Relaxed structures from a DFT study of an ordered monolayer of the aminosilane C10H17NSi (O-H* + R-SiMe2(NMe2) → O-SiMe2R* + HNMe2, R = phenyl) on α-quartz SiO2(0001) with 9.7 geminal silanols per nm²

They can include metastable forms, forms that only their symmetry keeps from distorting, and reference structures, such as a clean host or a free molecule. Many lattices were held, and may come from another functional. Learned potentials proposed many of the starting structures, and made any amorphous part.

A slab (16 C, 40 H, 60 O and 27 Si atoms), relaxed in rev-vdW-DF2 with the first 40 atoms held:
143
Lattice="6.4392 -11.153 0 8.2789 1.5933 0 0 0 36" pbc="T T F"
H 6.443 -10.45 1.009
O 6.738 -9.525 1
H 10.122 -7.263 1.009
O 10.417 -6.338 1
H 5.523 -5.67 1.009
O 5.818 -4.745 1
H 9.203 -2.483 1.009
O 9.497 -1.558 1
H 4.603 -0.89 1.009
O 4.898 0.035 1
H 8.474 -9.554 1.192
H 12.153 -6.367 1.192
H 7.554 -4.774 1.192
H 2.955 -3.181 1.192
H 6.634 0.006 1.192
O 9.381 -9.286 1.441
O 4.781 -7.693 1.441
O 8.461 -4.506 1.441
O 3.861 -2.913 1.441
O 7.541 0.274 1.441
Si 10.546 -10.185 2.098
Si 5.946 -8.591 2.098
Si 9.626 -5.405 2.098
Si 5.026 -3.812 2.098
Si 8.706 -0.625 2.098
O 11.517 -9.046 2.697
O 6.917 -7.453 2.697
O 10.597 -4.266 2.697
O 5.997 -2.673 2.697
O 1.398 -1.08 2.697
O 5.57 -9.615 3.291
O 9.25 -6.429 3.291
O 4.65 -4.835 3.291
O 8.33 -1.649 3.291
O 3.73 -0.056 3.291
Si 12.584 -8.82 3.89
Si 7.984 -7.227 3.89
Si 3.385 -5.634 3.89
Si 7.064 -2.447 3.89
Si 2.465 -0.854 3.89
O 8.487 -8.644 4.51
O 12.151 -5.47 4.495
O 7.557 -3.866 4.505
O 2.948 -2.29 4.469
O 6.611 0.896 4.486
O 11.896 -8.01 5.118
O 7.276 -6.394 5.105
O 10.99 -3.215 5.123
O 6.353 -1.622 5.111
O 1.792 -0.03 5.118
Si 8.18 -9.681 5.732
Si 11.842 -6.504 5.716
Si 7.25 -4.895 5.733
Si 2.663 -3.297 5.714
Si 6.304 -0.116 5.725
O 6.683 -9.474 6.334
O 10.354 -6.313 6.34
O 5.796 -4.635 6.417
O 9.467 -1.498 6.375
O 4.862 0.138 6.434
O 9.269 -9.45 6.926
O 4.667 -7.878 6.897
O 8.378 -4.681 6.891
O 3.792 -3.005 6.853
O 7.438 0.122 6.868
Si 5.997 -8.581 7.511
Si 9.687 -5.406 7.518
Si 5.095 -3.682 7.544
Si 8.766 -0.55 7.501
Si 10.575 -10.139 7.61
O 7.064 -7.473 8.023
O 10.794 -4.317 8.002
O 1.522 -0.995 7.987
O 6.163 -2.588 8.1
O 11.594 -9.016 8.204
O 5.61 -9.492 8.805
O 9.289 -6.293 8.825
O 4.628 -4.532 8.849
O 8.369 -1.387 8.846
O 3.72 0.103 8.895
Si 8.003 -7.168 9.33
Si 3.433 -5.535 9.296
Si 2.434 -0.799 9.337
Si 12.612 -8.695 9.436
Si 7.17 -2.361 9.369
O 7.968 -3.68 9.917
O 4.296 -6.756 9.957
O 3.062 -2.15 9.957
O 8.611 -8.441 10.11
H 12.212 -6.079 10.084
H 7.544 -4.577 10.087
H 8.195 -9.33 10.249
H 2.604 -2.999 10.165
O 6.841 1.169 10.197
H 6.145 -6.347 10.325
O 7.118 -6.158 10.307
H 9.748 -3.395 10.26
H 6.461 0.262 10.275
O 10.716 -3.187 10.377
H 0.566 -0.135 10.43
O 1.528 0.082 10.412
O 11.882 -7.69 10.508
O 6.358 -1.615 10.583
H 4.952 -4.25 11.643
H 9.475 -6.339 11.978
H 10.775 -5.108 12.009
H 4.136 -0.356 12
Si 11.674 -7.455 12.179
H 6.626 -4.499 12.227
Si 5.969 -2.048 12.18
C 5.719 -3.892 12.349
H 10.105 -9.342 12.425
C 10.446 -6.071 12.427
H 8.718 -3.082 12.411
H 3.547 -1.926 12.537
H 14.129 -9.059 12.593
C 4.371 -1.208 12.65
H 11.791 -9.841 12.754
C 11.051 -9.044 12.904
C 5.08 -8.64 12.893
C 6.065 -9.645 12.964
C 8.653 -2.232 13.097
C 7.441 -1.524 13.226
H 4.664 -6.56 13.34
C 5.402 -7.365 13.389
H 5.334 -4.069 13.369
H 8.071 -10.184 13.54
C 7.324 -9.386 13.506
H 10.28 -5.927 13.509
H 2.432 -4.033 13.706
H 4.379 -0.854 13.693
C 9.783 -1.875 13.832
C 6.658 -7.103 13.942
H 10.881 -8.942 13.989
C 7.619 -8.114 14.001
C 7.405 -0.451 14.133
H 6.892 -6.106 14.322
H 6.482 0.118 14.273
H 8.602 -7.908 14.431
C 1.446 -2.393 14.723
C 8.534 -0.089 14.873
H 2.33 -2.109 15.299
H 8.482 0.755 15.566

A slab (16 C, 40 H, 60 O and 27 Si atoms), relaxed in rev-vdW-DF2 with the first 40 atoms held:
143
Lattice="6.4392 -11.153 0 8.2789 1.5933 0 0 0 36" pbc="T T F"
H 6.443 -10.45 1.009
O 6.738 -9.525 1
H 10.122 -7.263 1.009
O 10.417 -6.338 1
H 5.523 -5.67 1.009
O 5.818 -4.745 1
H 9.203 -2.483 1.009
O 9.497 -1.558 1
H 4.603 -0.89 1.009
O 4.898 0.035 1
H 8.474 -9.554 1.192
H 12.153 -6.367 1.192
H 7.554 -4.774 1.192
H 2.955 -3.181 1.192
H 6.634 0.006 1.192
O 9.381 -9.286 1.441
O 4.781 -7.693 1.441
O 8.461 -4.506 1.441
O 3.861 -2.913 1.441
O 7.541 0.274 1.441
Si 10.546 -10.185 2.098
Si 5.946 -8.591 2.098
Si 9.626 -5.405 2.098
Si 5.026 -3.812 2.098
Si 8.706 -0.625 2.098
O 11.517 -9.046 2.697
O 6.917 -7.453 2.697
O 10.597 -4.266 2.697
O 5.997 -2.673 2.697
O 1.398 -1.08 2.697
O 5.57 -9.615 3.291
O 9.25 -6.429 3.291
O 4.65 -4.835 3.291
O 8.33 -1.649 3.291
O 3.73 -0.056 3.291
Si 12.584 -8.82 3.89
Si 7.984 -7.227 3.89
Si 3.385 -5.634 3.89
Si 7.064 -2.447 3.89
Si 2.465 -0.854 3.89
O 8.48 -8.645 4.516
O 12.152 -5.47 4.494
O 7.555 -3.867 4.505
O 2.953 -2.291 4.46
O 6.612 0.898 4.49
O 11.893 -8.009 5.117
O 7.276 -6.396 5.103
O 10.991 -3.216 5.122
O 6.356 -1.617 5.112
O 1.796 -0.033 5.122
Si 8.18 -9.683 5.739
Si 11.841 -6.503 5.715
Si 7.246 -4.898 5.729
Si 2.668 -3.295 5.707
Si 6.313 -0.113 5.732
O 10.354 -6.305 6.341
O 6.685 -9.488 6.353
O 5.785 -4.651 6.404
O 9.472 -1.492 6.362
O 4.877 0.146 6.454
O 3.797 -2.999 6.845
O 9.273 -9.452 6.929
O 4.667 -7.882 6.895
O 8.37 -4.68 6.89
O 7.453 0.129 6.869
Si 5.993 -8.584 7.519
Si 9.683 -5.398 7.516
Si 5.097 -3.686 7.529
Si 8.78 -0.551 7.497
Si 10.578 -10.134 7.624
O 7.063 -7.474 8.022
O 10.783 -4.301 7.998
O 1.544 -1.01 7.997
O 6.19 -2.606 8.062
O 11.582 -9.003 8.231
O 5.595 -9.478 8.823
O 9.286 -6.285 8.824
O 4.622 -4.517 8.842
O 8.385 -1.4 8.832
O 3.723 0.106 8.909
Si 8.004 -7.166 9.327
Si 3.424 -5.517 9.29
Si 7.182 -2.373 9.342
Si 2.436 -0.791 9.357
Si 12.602 -8.685 9.462
O 4.288 -6.746 9.937
O 7.971 -3.684 9.918
O 3.052 -2.12 10.033
O 8.622 -8.437 10.1
H 12.2 -6.063 10.071
H 7.546 -4.577 10.095
H 8.198 -9.324 10.239
H 2.605 -2.985 10.201
O 6.834 1.173 10.213
H 6.134 -6.352 10.305
O 7.108 -6.167 10.308
H 9.749 -3.379 10.297
H 6.462 0.258 10.259
O 10.718 -3.163 10.374
H 0.546 -0.123 10.392
O 1.506 0.107 10.399
O 6.341 -1.618 10.527
O 11.885 -7.693 10.553
H 4.603 -4.064 11.627
H 9.409 -6.35 11.926
H 10.647 -5.052 11.918
H 6.255 -4.628 12.035
H 4.462 -0.153 12.031
Si 6.003 -2.095 12.123
Si 11.658 -7.346 12.199
H 6.015 -10.243 12.274
C 5.484 -3.88 12.261
C 10.363 -6.016 12.364
H 10.226 -9.317 12.624
H 3.642 -1.617 12.578
C 4.571 -1.036 12.675
C 6.129 -9.287 12.794
C 5.039 -8.402 12.883
H 7.426 0.364 13.043
H 11.911 -9.629 13.136
C 11.113 -8.875 13.099
C 7.602 -1.799 13.066
H 8.132 -3.897 13.248
H 8.194 -9.681 13.266
H 5.163 -4.042 13.306
C 8.042 -0.491 13.34
C 7.364 -8.976 13.36
H 10.181 -5.842 13.439
C 8.432 -2.865 13.457
C 5.233 -7.185 13.556
H 4.413 -6.465 13.628
H 4.67 -0.696 13.717
C 7.533 -7.767 14.037
C 9.259 -0.252 13.98
H 10.858 -8.615 14.141
C 6.468 -6.87 14.131
C 9.649 -2.634 14.102
H 1.301 -0.82 14.179
H 10.28 -3.476 14.396
C 1.785 -2.921 14.365
H 8.497 -7.521 14.488
H 6.6 -5.918 14.652
H 2.738 -2.738 14.868
